Relaxed crystal structures

HgCdP4 (P21/c), relaxed in r2SCAN+rVV10:
{"group": "P2_1/c", "cell": {"a": 9.448, "b": 7.585, "c": 7.879, "beta": 102.09}, "sites": [["Cd", "4e", 0.0761, 0.2451, 0.8923], ["Hg", "4e", 0.4051, 0.5963, 0.7299], ["P", "4e", 0.3635, 0.9299, 0.713], ["P", "4e", 0.2452, 0.9795, 0.922], ["P", "4e", 0.2356, 0.5249, 0.9477], ["P", "4e", 0.0958, 0.7577, 0.9002]]}

HgCdP4 (F222), relaxed in r2SCAN+rVV10:
{"group": "F222", "cell": {"a": 10.865, "b": 10.859, "c": 4.488}, "sites": [["Cd", "4a", 0, 0, 0], ["Hg", "4c", 0.25, 0.25, 0.25], ["P", "16k", 0.1628, 0.0872, 0.6234]]}

HgCdP4 (Pc), relaxed in r2SCAN+rVV10:
{"group": "Pc", "cell": {"a": 9.465, "b": 7.555, "c": 7.898, "beta": 102.07}, "sites": [["Hg", "2a", 0.074, 0.9928, 0.89], ["Cd", "2a", 0.3972, 0.3412, 0.7272], ["Cd", "2a", 0.924, 0.5053, 0.1078], ["Hg", "2a", 0.5946, 0.1515, 0.2703], ["P", "2a", 0.3627, 0.6817, 0.7121], ["P", "2a", 0.2434, 0.7303, 0.9197], ["P", "2a", 0.234, 0.2713, 0.9485], ["P", "2a", 0.0948, 0.5062, 0.9], ["P", "2a", 0.6371, 0.8168, 0.2874], ["P", "2a", 0.7547, 0.7705, 0.0779], ["P", "2a", 0.764, 0.2258, 0.0526], ["P", "2a", 0.9043, 0.9928, 0.0989]]}

HgCdAs4 (Pc), relaxed in r2SCAN+rVV10:
{"group": "Pc", "cell": {"a": 5.518, "b": 5.7, "c": 10.298, "beta": 90.08}, "sites": [["Cd", "2a", 0.2606, 0.8568, 0.1529], ["Hg", "2a", 0.7637, 0.6227, 0.8428], ["As", "2a", 0.6061, 0.1781, 0.1322], ["As", "2a", 0.1091, 0.3121, 0.8753], ["As", "2a", 0.916, 0.0015, 0.9936], ["As", "2a", 0.4239, 0.4913, 0.0101]]}

Hg3Cd5P16 (P1), relaxed in r2SCAN+rVV10:
{"group": "P1", "cell": {"a": 9.479, "b": 7.541, "c": 7.914, "alpha": 89.93, "beta": 102.04, "gamma": 89.96}, "sites": [["Cd", "1a", 0.0745, 0.243, 0.89], ["Hg", "1a", 0.9253, 0.74, 0.6082], ["Hg", "1a", 0.9247, 0.7549, 0.1081], ["Hg", "1a", 0.072, 0.256, 0.3884], ["Cd", "1a", 0.3965, 0.5916, 0.7251], ["Cd", "1a", 0.6019, 0.092, 0.7712], ["Cd", "1a", 0.6021, 0.4041, 0.2713], ["Cd", "1a", 0.3962, 0.9047, 0.2251], ["P", "1a", 0.3623, 0.9325, 0.7096], ["P", "1a", 0.6369, 0.4331, 0.7862], ["P", "1a", 0.6363, 0.0629, 0.2867], ["P", "1a", 0.3622, 0.5639, 0.2109], ["P", "1a", 0.2437, 0.9784, 0.9174], ["P", "1a", 0.7561, 0.4777, 0.5783], ["P", "1a", 0.755, 0.0172, 0.0788], ["P", "1a", 0.2424, 0.5177, 0.4181], ["P", "1a", 0.2341, 0.5212, 0.9475], ["P", "1a", 0.7649, 0.0187, 0.55], ["P", "1a", 0.7653, 0.4762, 0.0499], ["P", "1a", 0.2333, 0.9774, 0.4462], ["P", "1a", 0.0943, 0.7555, 0.8992], ["P", "1a", 0.9045, 0.253, 0.5987], ["P", "1a", 0.9041, 0.2405, 0.0972], ["P", "1a", 0.0939, 0.7424, 0.3989]]}

HgCdP8 (P-1), relaxed in r2SCANh:
{"group": "P-1", "cell": {"a": 5.354, "b": 5.217, "c": 7.727, "alpha": 89.12, "beta": 102.86, "gamma": 88.97}, "sites": [["Hg", "1a", 0, 0, 0], ["Cd", "1g", 0, 0.5, 0.5], ["P", "2i", 0.2632, 0.7191, 0.2439], ["P", "2i", 0.2675, 0.7843, 0.7423], ["P", "2i", 0.5984, 0.9059, 0.402], ["P", "2i", 0.6024, 0.5914, 0.9028]]}

CdSe2 (Pnnm), relaxed in r2SCANh:
{"group": "Pnnm", "cell": {"a": 5.361, "b": 6.681, "c": 4.249}, "sites": [["Cd", "2a", 0, 0, 0], ["Se", "4g", 0.1784, 0.3965, 0]]}

CdSe2 (Pbca), relaxed in r2SCANh:
{"group": "Pbca", "cell": {"a": 6.667, "b": 6.726, "c": 20.189}, "sites": [["Cd", "4a", 0, 0, 0], ["Cd", "8c", 0.0028, 0.3856, 0.1683], ["Se", "8c", 0.8968, 0.3929, 0.0313], ["Se", "8c", 0.8977, 0.7784, 0.1999], ["Se", "8c", 0.1037, 0.988, 0.1356]]}

Hg5Cd11P32 (P1), relaxed in r2SCANh:
{"group": "P1", "cell": {"a": 11.011, "b": 10.99, "c": 10.988, "alpha": 87.49, "beta": 66.99, "gamma": 66.98}, "sites": [["Hg", "1a", 0.075, 0.5295, 0.2855], ["Hg", "1a", 0.0745, 0.2876, 0.0261], ["Hg", "1a", 0.9262, 0.4703, 0.71], ["Hg", "1a", 0.926, 0.713, 0.9693], ["Hg", "1a", 0.4063, 0.9621, 0.3585], ["Cd", "1a", 0.0776, 0.0293, 0.7823], ["Cd", "1a", 0.0768, 0.7867, 0.5277], ["Cd", "1a", 0.9246, 0.97, 0.2118], ["Cd", "1a", 0.9248, 0.2134, 0.4673], ["Cd", "1a", 0.3967, 0.4608, 0.8675], ["Cd", "1a", 0.398, 0.3677, 0.4593], ["Cd", "1a", 0.3975, 0.8675, 0.9599], ["Cd", "1a", 0.6036, 0.539, 0.1283], ["Cd", "1a", 0.6023, 0.0376, 0.6318], ["Cd", "1a", 0.6034, 0.6305, 0.5371], ["Cd", "1a", 0.604, 0.1317, 0.0362], ["P", "1a", 0.3635, 0.6393, 0.707], ["P", "1a", 0.362, 0.1428, 0.2052], ["P", "1a", 0.3634, 0.2081, 0.6384], ["P", "1a", 0.3626, 0.7087, 0.1394], ["P", "1a", 0.6374, 0.3601, 0.2885], ["P", "1a", 0.6385, 0.8574, 0.7904], ["P", "1a", 0.6373, 0.7903, 0.3577], ["P", "1a", 0.638, 0.2917, 0.8569], ["P", "1a", 0.2446, 0.8254, 0.846], ["P", "1a", 0.2432, 0.3275, 0.3464], ["P", "1a", 0.2433, 0.3479, 0.8246], ["P", "1a", 0.245, 0.8501, 0.3242], ["P", "1a", 0.7571, 0.1742, 0.1491], ["P", "1a", 0.7579, 0.6725, 0.6492], ["P", "1a", 0.7571, 0.6519, 0.1703], ["P", "1a", 0.7567, 0.1511, 0.6719], ["P", "1a", 0.2338, 0.6195, 0.0951], ["P", "1a", 0.237, 0.1184, 0.5906], ["P", "1a", 0.235, 0.595, 0.6177], ["P", "1a", 0.2338, 0.097, 0.1167], ["P", "1a", 0.767, 0.3807, 0.9007], ["P", "1a", 0.7649, 0.8806, 0.4027], ["P", "1a", 0.7661, 0.4045, 0.3774], ["P", "1a", 0.7669, 0.9029, 0.8789], ["P", "1a", 0.0954, 0.7811, 0.0226], ["P", "1a", 0.0955, 0.2797, 0.5222], ["P", "1a", 0.0944, 0.5246, 0.7791], ["P", "1a", 0.0957, 0.0243, 0.278], ["P", "1a", 0.9061, 0.2185, 0.9722], ["P", "1a", 0.9057, 0.72, 0.4731], ["P", "1a", 0.9062, 0.4758, 0.2165], ["P", "1a", 0.9054, 0.9752, 0.7176]]}

Hg5Cd11P32 (P1), relaxed in r2SCAN+rVV10:
{"group": "P1", "cell": {"a": 10.987, "b": 10.938, "c": 10.945, "alpha": 87.64, "beta": 67.12, "gamma": 67.16}, "sites": [["Hg", "1a", 0.404, 0.461, 0.865], ["Hg", "1a", 0.4045, 0.3612, 0.4642], ["Hg", "1a", 0.5937, 0.54, 0.1381], ["Hg", "1a", 0.5932, 0.6376, 0.54], ["Hg", "1a", 0.0712, 0.0298, 0.7898], ["Cd", "1a", 0.0749, 0.5299, 0.288], ["Cd", "1a", 0.0744, 0.2863, 0.0329], ["Cd", "1a", 0.9226, 0.4697, 0.7161], ["Cd", "1a", 0.9236, 0.7138, 0.971], ["Cd", "1a", 0.0746, 0.7847, 0.5326], ["Cd", "1a", 0.9245, 0.969, 0.2153], ["Cd", "1a", 0.9232, 0.2146, 0.4711], ["Cd", "1a", 0.3951, 0.9616, 0.3714], ["Cd", "1a", 0.3961, 0.8694, 0.9627], ["Cd", "1a", 0.6017, 0.038, 0.6333], ["Cd", "1a", 0.6011, 0.1311, 0.0418], ["P", "1a", 0.3617, 0.6402, 0.7101], ["P", "1a", 0.3624, 0.1409, 0.2114], ["P", "1a", 0.3613, 0.2075, 0.6448], ["P", "1a", 0.3625, 0.7089, 0.1407], ["P", "1a", 0.6349, 0.3605, 0.2935], ["P", "1a", 0.6352, 0.8588, 0.7932], ["P", "1a", 0.6354, 0.7919, 0.3599], ["P", "1a", 0.6344, 0.2913, 0.8635], ["P", "1a", 0.2425, 0.8285, 0.8489], ["P", "1a", 0.2437, 0.3277, 0.3519], ["P", "1a", 0.2435, 0.3491, 0.8305], ["P", "1a", 0.2432, 0.8467, 0.3293], ["P", "1a", 0.7549, 0.1725, 0.1544], ["P", "1a", 0.7532, 0.6718, 0.653], ["P", "1a", 0.7541, 0.6511, 0.1736], ["P", "1a", 0.7535, 0.1537, 0.6747], ["P", "1a", 0.2346, 0.6175, 0.095], ["P", "1a", 0.2317, 0.1187, 0.5996], ["P", "1a", 0.2345, 0.5928, 0.6197], ["P", "1a", 0.2333, 0.0959, 0.1219], ["P", "1a", 0.7622, 0.383, 0.9086], ["P", "1a", 0.7649, 0.8801, 0.4058], ["P", "1a", 0.7627, 0.4068, 0.3843], ["P", "1a", 0.7643, 0.9044, 0.8823], ["P", "1a", 0.0948, 0.7805, 0.0253], ["P", "1a", 0.0938, 0.2809, 0.5265], ["P", "1a", 0.0945, 0.5234, 0.7828], ["P", "1a", 0.0944, 0.0233, 0.2834], ["P", "1a", 0.9029, 0.2205, 0.9782], ["P", "1a", 0.9031, 0.7183, 0.4784], ["P", "1a", 0.9026, 0.4764, 0.2214], ["P", "1a", 0.9028, 0.9767, 0.7196]]}

Hg5Cd11P32 (P1), relaxed in r2SCAN+rVV10:
{"group": "P1", "cell": {"a": 10.309, "b": 10.815, "c": 9.888, "alpha": 90.02, "beta": 90.09, "gamma": 90.01}, "sites": [["Hg", "1a", 0.38, 0.319, 0.841], ["Hg", "1a", 0.8799, 0.8181, 0.8405], ["Hg", "1a", 0.8799, 0.318, 0.8407], ["Hg", "1a", 0.3794, 0.6802, 0.3409], ["Hg", "1a", 0.8799, 0.1798, 0.3413], ["Cd", "1a", 0.3804, 0.8229, 0.8477], ["Cd", "1a", 0.3814, 0.1763, 0.3471], ["Cd", "1a", 0.8808, 0.6758, 0.3469], ["Cd", "1a", 0.1292, 0.4235, 0.1521], ["Cd", "1a", 0.6312, 0.4255, 0.1528], ["Cd", "1a", 0.1305, 0.9252, 0.1534], ["Cd", "1a", 0.6305, 0.9232, 0.1526], ["Cd", "1a", 0.1302, 0.0741, 0.6529], ["Cd", "1a", 0.631, 0.0757, 0.6534], ["Cd", "1a", 0.1311, 0.5753, 0.6533], ["Cd", "1a", 0.6291, 0.575, 0.6534], ["P", "1a", 0.3032, 0.095, 0.1208], ["P", "1a", 0.8036, 0.0925, 0.1204], ["P", "1a", 0.303, 0.5923, 0.1204], ["P", "1a", 0.8044, 0.5942, 0.1201], ["P", "1a", 0.3039, 0.4062, 0.62], ["P", "1a", 0.8029, 0.4062, 0.6211], ["P", "1a", 0.3036, 0.9046, 0.6211], ["P", "1a", 0.8035, 0.9063, 0.6202], ["P", "1a", 0.0526, 0.1526, 0.8801], ["P", "1a", 0.5539, 0.1537, 0.8811], ["P", "1a", 0.0532, 0.6528, 0.8808], ["P", "1a", 0.5528, 0.6532, 0.8805], ["P", "1a", 0.0536, 0.3453, 0.3806], ["P", "1a", 0.5543, 0.346, 0.3798], ["P", "1a", 0.0533, 0.8457, 0.38], ["P", "1a", 0.5533, 0.8457, 0.3807], ["P", "1a", 0.4547, 0.0103, 0.9939], ["P", "1a", 0.9545, 0.0083, 0.9924], ["P", "1a", 0.4546, 0.5087, 0.9927], ["P", "1a", 0.954, 0.5081, 0.992], ["P", "1a", 0.4548, 0.4901, 0.4919], ["P", "1a", 0.9553, 0.4889, 0.494], ["P", "1a", 0.455, 0.9893, 0.494], ["P", "1a", 0.9547, 0.9899, 0.4923], ["P", "1a", 0.2058, 0.2381, 0.0057], ["P", "1a", 0.7068, 0.2382, 0.0074], ["P", "1a", 0.2049, 0.7378, 0.0079], ["P", "1a", 0.7064, 0.7376, 0.0059], ["P", "1a", 0.2057, 0.2609, 0.5074], ["P", "1a", 0.7066, 0.2614, 0.5065], ["P", "1a", 0.2062, 0.7613, 0.5063], ["P", "1a", 0.7053, 0.761, 0.5074]]}

Hg5Cd11P32 (P1), relaxed in r2SCAN+rVV10:
{"group": "P1", "cell": {"a": 10.557, "b": 5.278, "c": 19.769, "alpha": 90.01, "beta": 90.01, "gamma": 89.98}, "sites": [["Hg", "1a", 0.1745, 0.855, 0.079], ["Hg", "1a", 0.6743, 0.8554, 0.0791], ["Hg", "1a", 0.3101, 0.8794, 0.3289], ["Hg", "1a", 0.7982, 0.1489, 0.5793], ["Hg", "1a", 0.1629, 0.1261, 0.8293], ["Cd", "1a", 0.8119, 0.8754, 0.3263], ["Cd", "1a", 0.2991, 0.1545, 0.5762], ["Cd", "1a", 0.6606, 0.1288, 0.8265], ["Cd", "1a", 0.4229, 0.6548, 0.9226], ["Cd", "1a", 0.9226, 0.6568, 0.9223], ["Cd", "1a", 0.4088, 0.3743, 0.1719], ["Cd", "1a", 0.909, 0.3745, 0.1718], ["Cd", "1a", 0.0489, 0.3495, 0.4224], ["Cd", "1a", 0.5502, 0.3481, 0.4219], ["Cd", "1a", 0.0633, 0.631, 0.6723], ["Cd", "1a", 0.5626, 0.6274, 0.6721], ["P", "1a", 0.3427, 0.1951, 0.0588], ["P", "1a", 0.843, 0.1958, 0.0587], ["P", "1a", 0.0924, 0.3122, 0.9396], ["P", "1a", 0.5935, 0.3104, 0.9397], ["P", "1a", 0.0818, 0.7138, 0.1892], ["P", "1a", 0.5806, 0.7152, 0.1892], ["P", "1a", 0.1396, 0.2169, 0.3089], ["P", "1a", 0.6394, 0.2162, 0.3087], ["P", "1a", 0.1285, 0.8103, 0.5589], ["P", "1a", 0.6297, 0.8076, 0.559], ["P", "1a", 0.3803, 0.6933, 0.4392], ["P", "1a", 0.8783, 0.694, 0.4396], ["P", "1a", 0.3894, 0.2881, 0.6894], ["P", "1a", 0.8918, 0.2893, 0.6896], ["P", "1a", 0.333, 0.7881, 0.8092], ["P", "1a", 0.8332, 0.7883, 0.809], ["P", "1a", 0.4974, 0.0231, 0.9988], ["P", "1a", 0.9974, 0.0227, 0.9987], ["P", "1a", 0.2458, 0.4833, 0.0003], ["P", "1a", 0.7459, 0.4846, 0.0004], ["P", "1a", -0.0031, 1.0215, 0.2498], ["P", "1a", 0.4953, 1.0217, 0.2501], ["P", "1a", 0.2263, 0.5248, 0.2487], ["P", "1a", 0.7252, 0.5222, 0.2481], ["P", "1a", -0.0257, 0.9813, 0.4986], ["P", "1a", 0.4767, 0.9814, 0.4984], ["P", "1a", 0.2262, 0.5247, 0.4999], ["P", "1a", 0.7265, 0.5191, 0.5005], ["P", "1a", 0.4759, -0.0175, 0.7501], ["P", "1a", 0.9772, -0.0167, 0.7505], ["P", "1a", 0.2463, 0.4802, 0.7489], ["P", "1a", 0.7472, 0.4825, 0.7484]]}
